Relaxed structures from a DFT study of Ru(CH2CHCHCH)(CO)3 adsorbed on Ru(0001)

They can include metastable forms and reference structures, such as a clean host or a free molecule. Learned potentials proposed many of the starting structures, and made any amorphous part.

A slab (C7H5O3Ru101), relaxed in rev-vdW-DF2 with the first 50 atoms held:
116
Lattice="13.5531 0 0 -6.7765 11.7373 0 0 0 25" pbc="T T F"
Ru 0 1.565 6
Ru 2.711 1.565 6
Ru 5.421 1.565 6
Ru 8.132 1.565 6
Ru 10.842 1.565 6
Ru -1.355 3.912 6
Ru 1.355 3.912 6
Ru 4.066 3.912 6
Ru 6.777 3.912 6
Ru 9.487 3.912 6
Ru -2.711 6.26 6
Ru 0 6.26 6
Ru 2.711 6.26 6
Ru 5.421 6.26 6
Ru 8.132 6.26 6
Ru -4.066 8.607 6
Ru -1.355 8.607 6
Ru 1.355 8.607 6
Ru 4.066 8.607 6
Ru 6.776 8.607 6
Ru -5.421 10.955 6
Ru -2.711 10.955 6
Ru 0 10.955 6
Ru 2.711 10.955 6
Ru 5.421 10.955 6
Ru 1.355 0.782 8.138
Ru 4.066 0.782 8.138
Ru 6.777 0.782 8.138
Ru 9.487 0.782 8.138
Ru 12.198 0.782 8.138
Ru 0 3.13 8.138
Ru 2.711 3.13 8.138
Ru 5.421 3.13 8.138
Ru 8.132 3.13 8.138
Ru 10.843 3.13 8.138
Ru -1.355 5.477 8.138
Ru 1.355 5.477 8.138
Ru 4.066 5.477 8.138
Ru 6.777 5.477 8.138
Ru 9.487 5.477 8.138
Ru -2.711 7.825 8.138
Ru 0 7.825 8.138
Ru 2.711 7.825 8.138
Ru 5.421 7.825 8.138
Ru 8.132 7.825 8.138
Ru -4.066 10.172 8.138
Ru -1.355 10.172 8.138
Ru 1.355 10.172 8.138
Ru 4.066 10.172 8.138
Ru 6.777 10.172 8.138
Ru -0.016 10.956 10.245
Ru 2.715 10.96 10.232
Ru 0.001 1.569 10.278
Ru 2.706 1.567 10.278
Ru 5.422 1.567 10.274
Ru 8.124 1.571 10.278
Ru 10.841 1.572 10.277
Ru -1.359 3.914 10.278
Ru 1.351 3.913 10.281
Ru 4.068 3.916 10.289
Ru 6.779 3.911 10.273
Ru 9.486 3.92 10.283
Ru -2.715 6.26 10.279
Ru -0.004 6.258 10.273
Ru 2.71 6.264 10.282
Ru 5.42 6.263 10.275
Ru 8.134 6.263 10.277
Ru -4.069 8.607 10.273
Ru -1.358 8.606 10.28
Ru 1.359 8.592 10.268
Ru 4.077 8.607 10.254
Ru 6.779 8.606 10.275
Ru -5.424 10.954 10.282
Ru -2.716 10.959 10.261
Ru 5.417 10.958 10.27
Ru 1.351 0.78 12.342
Ru 4.027 0.793 12.332
Ru 12.226 0.799 12.333
Ru -0.01 3.132 12.344
Ru 2.705 3.131 12.338
Ru 10.846 3.133 12.341
Ru 5.405 3.159 12.344
Ru 8.149 3.155 12.338
Ru -1.353 5.479 12.342
Ru 1.342 5.458 12.335
Ru 4.074 5.457 12.334
Ru 6.771 5.484 12.341
Ru 9.485 5.48 12.345
Ru -2.714 7.823 12.337
Ru -0.018 7.83 12.339
Ru 5.459 7.808 12.336
Ru 8.13 7.824 12.343
Ru -4.079 10.176 12.338
Ru 1.337 10.183 12.314
Ru 6.791 10.178 12.333
Ru 6.742 0.816 12.424
Ru 9.493 0.81 12.356
Ru 2.705 7.801 12.41
Ru -1.382 10.156 12.357
Ru 4.068 10.169 12.368
C 2.356 10.908 14.039
H 9.302 0.279 14.292
C 6.586 1.011 14.485
C 3.53 8.693 14.537
C 3.512 10.14 14.478
C 2.406 7.815 14.572
Ru 0.141 10.759 14.566
H 1.431 8.247 14.831
H 4.5 8.263 14.828
H 2.582 6.818 14.986
H 4.303 10.652 15.041
C -1.655 10.385 15.081
O 6.368 1.89 15.25
O -2.669 10.166 15.603
C 0.747 10.598 16.364
O 1.126 10.5 17.451

A slab (C7H5O3Ru101), relaxed in rev-vdW-DF2 with the first 50 atoms held:
116
Lattice="13.5531 0 0 -6.7765 11.7373 0 0 0 25" pbc="T T F"
Ru 0 1.565 6
Ru 2.711 1.565 6
Ru 5.421 1.565 6
Ru 8.132 1.565 6
Ru 10.842 1.565 6
Ru -1.355 3.912 6
Ru 1.355 3.912 6
Ru 4.066 3.912 6
Ru 6.777 3.912 6
Ru 9.487 3.912 6
Ru -2.711 6.26 6
Ru 0 6.26 6
Ru 2.711 6.26 6
Ru 5.421 6.26 6
Ru 8.132 6.26 6
Ru -4.066 8.607 6
Ru -1.355 8.607 6
Ru 1.355 8.607 6
Ru 4.066 8.607 6
Ru 6.776 8.607 6
Ru -5.421 10.955 6
Ru -2.711 10.955 6
Ru 0 10.955 6
Ru 2.711 10.955 6
Ru 5.421 10.955 6
Ru 1.355 0.782 8.138
Ru 4.066 0.782 8.138
Ru 6.777 0.782 8.138
Ru 9.487 0.782 8.138
Ru 12.198 0.782 8.138
Ru 0 3.13 8.138
Ru 2.711 3.13 8.138
Ru 5.421 3.13 8.138
Ru 8.132 3.13 8.138
Ru 10.843 3.13 8.138
Ru -1.355 5.477 8.138
Ru 1.355 5.477 8.138
Ru 4.066 5.477 8.138
Ru 6.777 5.477 8.138
Ru 9.487 5.477 8.138
Ru -2.711 7.825 8.138
Ru 0 7.825 8.138
Ru 2.711 7.825 8.138
Ru 5.421 7.825 8.138
Ru 8.132 7.825 8.138
Ru -4.066 10.172 8.138
Ru -1.355 10.172 8.138
Ru 1.355 10.172 8.138
Ru 4.066 10.172 8.138
Ru 6.777 10.172 8.138
Ru -1.348 3.916 10.232
Ru 10.845 1.547 10.262
Ru 0.001 1.56 10.286
Ru 2.718 1.563 10.274
Ru 5.416 1.562 10.28
Ru 8.126 1.567 10.267
Ru 1.36 3.908 10.281
Ru 4.065 3.909 10.28
Ru 6.773 3.91 10.276
Ru 9.474 3.918 10.271
Ru -2.703 6.272 10.254
Ru -0.001 6.258 10.267
Ru 2.71 6.261 10.281
Ru 5.421 6.258 10.287
Ru 8.134 6.258 10.279
Ru -4.066 8.609 10.277
Ru -1.36 8.61 10.273
Ru 1.355 8.611 10.279
Ru 4.069 8.597 10.278
Ru 6.777 8.607 10.274
Ru -5.422 10.959 10.279
Ru -2.712 10.959 10.275
Ru 0 10.957 10.279
Ru 2.708 10.952 10.263
Ru 5.42 10.951 10.275
Ru 1.355 0.78 12.341
Ru 4.074 0.781 12.346
Ru 6.761 0.78 12.338
Ru 2.718 3.124 12.341
Ru 5.423 3.132 12.344
Ru 8.135 3.1 12.34
Ru 10.836 3.138 12.334
Ru 1.385 5.494 12.333
Ru 4.064 5.467 12.344
Ru 6.752 5.477 12.337
Ru 0.015 7.836 12.331
Ru 2.698 7.798 12.332
Ru 5.437 7.807 12.332
Ru 8.104 7.85 12.332
Ru -2.714 7.868 12.341
Ru -4.071 10.172 12.34
Ru -1.36 10.166 12.342
Ru 1.312 10.162 12.331
Ru 6.803 10.176 12.338
Ru 9.479 0.777 12.403
Ru 12.257 0.761 12.371
Ru 0.025 3.129 12.364
Ru -1.353 5.492 12.364
Ru 9.45 5.498 12.41
Ru 4.053 10.131 12.368
C -1.577 3.821 13.97
C 3.565 11.683 14.133
H -0.55 3.414 14.278
C -1.727 5.167 14.483
C -2.991 5.89 14.501
O 3.677 10.523 14.53
Ru 10.789 1.798 14.577
C 9.248 5.345 14.581
H -2.887 6.957 14.761
H 9.14 4.298 14.867
H 8.468 6.011 14.961
H -0.919 5.6 15.085
C 12.163 1.368 15.807
C 9.545 2.078 15.971
O -0.549 1.065 16.539
O 8.773 2.163 16.831

A slab (C7H5O3Ru101), relaxed in rev-vdW-DF2 with the first 50 atoms held:
116
Lattice="13.5531 0 0 -6.7765 11.7373 0 0 0 25" pbc="T T F"
Ru 0 1.565 6
Ru 2.711 1.565 6
Ru 5.421 1.565 6
Ru 8.132 1.565 6
Ru 10.842 1.565 6
Ru -1.355 3.912 6
Ru 1.355 3.912 6
Ru 4.066 3.912 6
Ru 6.777 3.912 6
Ru 9.487 3.912 6
Ru -2.711 6.26 6
Ru 0 6.26 6
Ru 2.711 6.26 6
Ru 5.421 6.26 6
Ru 8.132 6.26 6
Ru -4.066 8.607 6
Ru -1.355 8.607 6
Ru 1.355 8.607 6
Ru 4.066 8.607 6
Ru 6.776 8.607 6
Ru -5.421 10.955 6
Ru -2.711 10.955 6
Ru 0 10.955 6
Ru 2.711 10.955 6
Ru 5.421 10.955 6
Ru 1.355 0.782 8.138
Ru 4.066 0.782 8.138
Ru 6.777 0.782 8.138
Ru 9.487 0.782 8.138
Ru 12.198 0.782 8.138
Ru 0 3.13 8.138
Ru 2.711 3.13 8.138
Ru 5.421 3.13 8.138
Ru 8.132 3.13 8.138
Ru 10.843 3.13 8.138
Ru -1.355 5.477 8.138
Ru 1.355 5.477 8.138
Ru 4.066 5.477 8.138
Ru 6.777 5.477 8.138
Ru 9.487 5.477 8.138
Ru -2.711 7.825 8.138
Ru 0 7.825 8.138
Ru 2.711 7.825 8.138
Ru 5.421 7.825 8.138
Ru 8.132 7.825 8.138
Ru -4.066 10.172 8.138
Ru -1.355 10.172 8.138
Ru 1.355 10.172 8.138
Ru 4.066 10.172 8.138
Ru 6.777 10.172 8.138
Ru 6.777 3.906 10.231
Ru 8.138 6.274 10.245
Ru 0 1.562 10.277
Ru 2.706 1.564 10.276
Ru 5.424 1.566 10.27
Ru 8.137 1.563 10.277
Ru 10.848 1.563 10.284
Ru -1.36 3.911 10.272
Ru 1.355 3.912 10.275
Ru 4.059 3.902 10.254
Ru 9.495 3.917 10.279
Ru -2.713 6.257 10.274
Ru -0.001 6.257 10.289
Ru 2.712 6.259 10.281
Ru 5.403 6.266 10.268
Ru -4.063 8.608 10.26
Ru -1.353 8.612 10.279
Ru 1.356 8.61 10.281
Ru 4.063 8.613 10.273
Ru 6.774 8.611 10.282
Ru -5.422 10.958 10.273
Ru -2.711 10.958 10.283
Ru 0.001 10.952 10.278
Ru 2.714 10.957 10.278
Ru 5.422 10.958 10.28
Ru 1.359 0.785 12.344
Ru 4.063 0.767 12.334
Ru 6.78 0.75 12.334
Ru 9.488 0.778 12.341
Ru 12.2 0.783 12.346
Ru 0.007 3.131 12.34
Ru 2.677 3.11 12.335
Ru 10.857 3.103 12.34
Ru -1.323 5.476 12.342
Ru 1.333 5.482 12.334
Ru 6.793 5.488 12.313
Ru 0.002 7.829 12.338
Ru 2.699 7.847 12.336
Ru 5.432 7.839 12.339
Ru -2.684 7.852 12.332
Ru -4.057 10.18 12.336
Ru -1.355 10.178 12.341
Ru 1.362 10.18 12.343
Ru 4.069 10.17 12.344
Ru 6.776 10.178 12.337
Ru 5.418 3.131 12.368
Ru 8.153 3.108 12.355
Ru 4.047 5.497 12.409
Ru 9.531 5.487 12.427
Ru 8.131 7.856 12.358
C 6.892 4.238 14.035
H 7.762 3.534 14.296
C 5.644 3.637 14.479
C 4.39 4.362 14.535
C 9.776 5.517 14.486
C 4.213 5.778 14.569
Ru 7.887 6.231 14.566
H 3.524 3.752 14.829
H 5.084 6.396 14.823
H 5.679 2.7 15.049
H 3.267 6.141 14.98
C 8.468 7.968 15.088
O -2.914 5.26 15.256
O -4.765 8.954 15.61
C 7.443 5.781 16.364
O 7.167 5.502 17.451

A slab (C7H5O3Ru101), relaxed in rev-vdW-DF2 with the first 50 atoms held:
116
Lattice="13.5531 0 0 -6.7765 11.7373 0 0 0 25" pbc="T T F"
Ru 0 1.565 6
Ru 2.711 1.565 6
Ru 5.421 1.565 6
Ru 8.132 1.565 6
Ru 10.842 1.565 6
Ru -1.355 3.912 6
Ru 1.355 3.912 6
Ru 4.066 3.912 6
Ru 6.777 3.912 6
Ru 9.487 3.912 6
Ru -2.711 6.26 6
Ru 0 6.26 6
Ru 2.711 6.26 6
Ru 5.421 6.26 6
Ru 8.132 6.26 6
Ru -4.066 8.607 6
Ru -1.355 8.607 6
Ru 1.355 8.607 6
Ru 4.066 8.607 6
Ru 6.776 8.607 6
Ru -5.421 10.955 6
Ru -2.711 10.955 6
Ru 0 10.955 6
Ru 2.711 10.955 6
Ru 5.421 10.955 6
Ru 1.355 0.782 8.138
Ru 4.066 0.782 8.138
Ru 6.777 0.782 8.138
Ru 9.487 0.782 8.138
Ru 12.198 0.782 8.138
Ru 0 3.13 8.138
Ru 2.711 3.13 8.138
Ru 5.421 3.13 8.138
Ru 8.132 3.13 8.138
Ru 10.843 3.13 8.138
Ru -1.355 5.477 8.138
Ru 1.355 5.477 8.138
Ru 4.066 5.477 8.138
Ru 6.777 5.477 8.138
Ru 9.487 5.477 8.138
Ru -2.711 7.825 8.138
Ru 0 7.825 8.138
Ru 2.711 7.825 8.138
Ru 5.421 7.825 8.138
Ru 8.132 7.825 8.138
Ru -4.066 10.172 8.138
Ru -1.355 10.172 8.138
Ru 1.355 10.172 8.138
Ru 4.066 10.172 8.138
Ru 6.777 10.172 8.138
Ru 5.412 6.261 10.229
Ru -0.003 1.569 10.275
Ru 2.713 1.572 10.279
Ru 5.421 1.568 10.272
Ru 8.136 1.557 10.266
Ru 10.844 1.565 10.278
Ru -1.349 3.912 10.279
Ru 1.347 3.909 10.276
Ru 4.054 3.912 10.262
Ru 6.778 3.897 10.252
Ru 9.49 3.911 10.282
Ru -2.705 6.258 10.276
Ru 0 6.256 10.28
Ru 2.711 6.254 10.283
Ru 8.143 6.272 10.27
Ru -4.07 8.606 10.28
Ru -1.357 8.606 10.287
Ru 1.354 8.609 10.282
Ru 4.067 8.606 10.27
Ru 6.769 8.619 10.257
Ru 0.004 10.945 10.279
Ru -5.425 10.954 10.275
Ru -2.709 10.959 10.279
Ru 2.712 10.955 10.278
Ru 5.423 10.961 10.275
Ru 1.359 0.775 12.34
Ru 4.024 0.779 12.334
Ru 9.516 0.771 12.336
Ru 12.2 0.782 12.343
Ru 0.01 3.128 12.346
Ru 2.703 3.128 12.337
Ru 10.852 3.126 12.341
Ru -1.352 5.479 12.344
Ru 1.354 5.477 12.342
Ru 6.795 5.482 12.318
Ru 9.488 5.457 12.341
Ru -2.685 7.828 12.338
Ru 0.007 7.815 12.344
Ru 2.679 7.842 12.334
Ru -1.362 10.146 12.332
Ru -4.042 10.196 12.33
Ru 1.376 10.154 12.336
Ru 4.051 10.185 12.334
Ru 6.774 10.215 12.339
Ru 6.781 0.745 12.373
Ru 5.428 3.1 12.414
Ru 8.18 3.143 12.351
Ru 4.046 5.461 12.366
Ru 5.422 7.835 12.369
Ru 8.168 7.842 12.418
C 5.638 6.123 13.954
C 6.394 2.354 14.101
H 4.625 5.682 14.276
O 6.484 1.198 14.53
C 5.772 7.466 14.486
C 7.032 8.191 14.518
Ru 6.933 4.178 14.595
C 8.345 7.639 14.587
H 6.929 9.252 14.793
H 8.441 6.587 14.873
H -4.424 8.294 14.977
H 4.958 7.884 15.09
C 8.593 3.865 15.409
O 9.586 3.629 15.959
C 6.091 4.195 16.298
O 5.589 4.176 17.338

A slab (C7H5O3Ru101), relaxed in rev-vdW-DF2 with the first 50 atoms held:
116
Lattice="13.5531 0 0 -6.7765 11.7373 0 0 0 25" pbc="T T F"
Ru 0 1.565 6
Ru 2.711 1.565 6
Ru 5.421 1.565 6
Ru 8.132 1.565 6
Ru 10.842 1.565 6
Ru -1.355 3.912 6
Ru 1.355 3.912 6
Ru 4.066 3.912 6
Ru 6.777 3.912 6
Ru 9.487 3.912 6
Ru -2.711 6.26 6
Ru 0 6.26 6
Ru 2.711 6.26 6
Ru 5.421 6.26 6
Ru 8.132 6.26 6
Ru -4.066 8.607 6
Ru -1.355 8.607 6
Ru 1.355 8.607 6
Ru 4.066 8.607 6
Ru 6.776 8.607 6
Ru -5.421 10.955 6
Ru -2.711 10.955 6
Ru 0 10.955 6
Ru 2.711 10.955 6
Ru 5.421 10.955 6
Ru 1.355 0.782 8.138
Ru 4.066 0.782 8.138
Ru 6.777 0.782 8.138
Ru 9.487 0.782 8.138
Ru 12.198 0.782 8.138
Ru 0 3.13 8.138
Ru 2.711 3.13 8.138
Ru 5.421 3.13 8.138
Ru 8.132 3.13 8.138
Ru 10.843 3.13 8.138
Ru -1.355 5.477 8.138
Ru 1.355 5.477 8.138
Ru 4.066 5.477 8.138
Ru 6.777 5.477 8.138
Ru 9.487 5.477 8.138
Ru -2.711 7.825 8.138
Ru 0 7.825 8.138
Ru 2.711 7.825 8.138
Ru 5.421 7.825 8.138
Ru 8.132 7.825 8.138
Ru -4.066 10.172 8.138
Ru -1.355 10.172 8.138
Ru 1.355 10.172 8.138
Ru 4.066 10.172 8.138
Ru 6.777 10.172 8.138
Ru 10.839 1.583 10.245
Ru -5.424 10.952 10.222
Ru 0.01 1.568 10.281
Ru 2.709 1.558 10.274
Ru 5.423 1.563 10.283
Ru 8.126 1.566 10.283
Ru -1.365 3.91 10.288
Ru 1.358 3.918 10.275
Ru 4.061 3.912 10.281
Ru 6.769 3.913 10.279
Ru 9.489 3.911 10.268
Ru -2.711 6.26 10.278
Ru 0.001 6.263 10.277
Ru 2.71 6.263 10.273
Ru 5.42 6.264 10.27
Ru 8.121 6.266 10.276
Ru -4.068 8.617 10.288
Ru -1.357 8.606 10.27
Ru 1.354 8.605 10.279
Ru 4.068 8.606 10.271
Ru 6.771 8.589 10.257
Ru -2.722 10.952 10.274
Ru -0.003 10.952 10.279
Ru 2.698 10.961 10.285
Ru 5.409 10.953 10.259
Ru 4.105 0.803 12.336
Ru 6.769 0.78 12.338
Ru 5.42 3.128 12.338
Ru 0.038 3.163 12.327
Ru 2.73 3.152 12.34
Ru 8.089 3.16 12.331
Ru 6.779 5.447 12.339
Ru -1.363 5.471 12.344
Ru 1.354 5.487 12.34
Ru 4.072 5.49 12.336
Ru 9.494 5.473 12.341
Ru -2.697 7.79 12.338
Ru 0.004 7.826 12.342
Ru 2.726 7.825 12.342
Ru 4.033 10.145 12.323
Ru -1.322 10.173 12.335
Ru 1.349 10.161 12.34
Ru 6.774 10.205 12.324
Ru 1.378 0.809 12.424
Ru 9.461 0.754 12.377
Ru 12.214 0.787 12.37
Ru 10.823 3.19 12.431
Ru 5.396 7.82 12.436
Ru 8.17 7.777 12.408
Ru -4.019 10.165 12.492
C 6.753 8.609 13.725
C 10.854 1.643 13.783
H 9.878 1.102 14.188
C -3.848 10.034 14.43
C 1.695 1.012 14.487
C 12.033 1.301 14.548
Ru -5.786 10.929 14.53
H -0.87 2.133 14.848
O 6.966 8.902 14.924
H 4.799 10.964 15.015
C 12.27 0.05 15.23
O 2.091 1.865 15.218
O -3.322 9.775 15.458
C 6.485 11.599 16.203
H 0.194 0.733 16.65
H 6.439 10.697 16.819
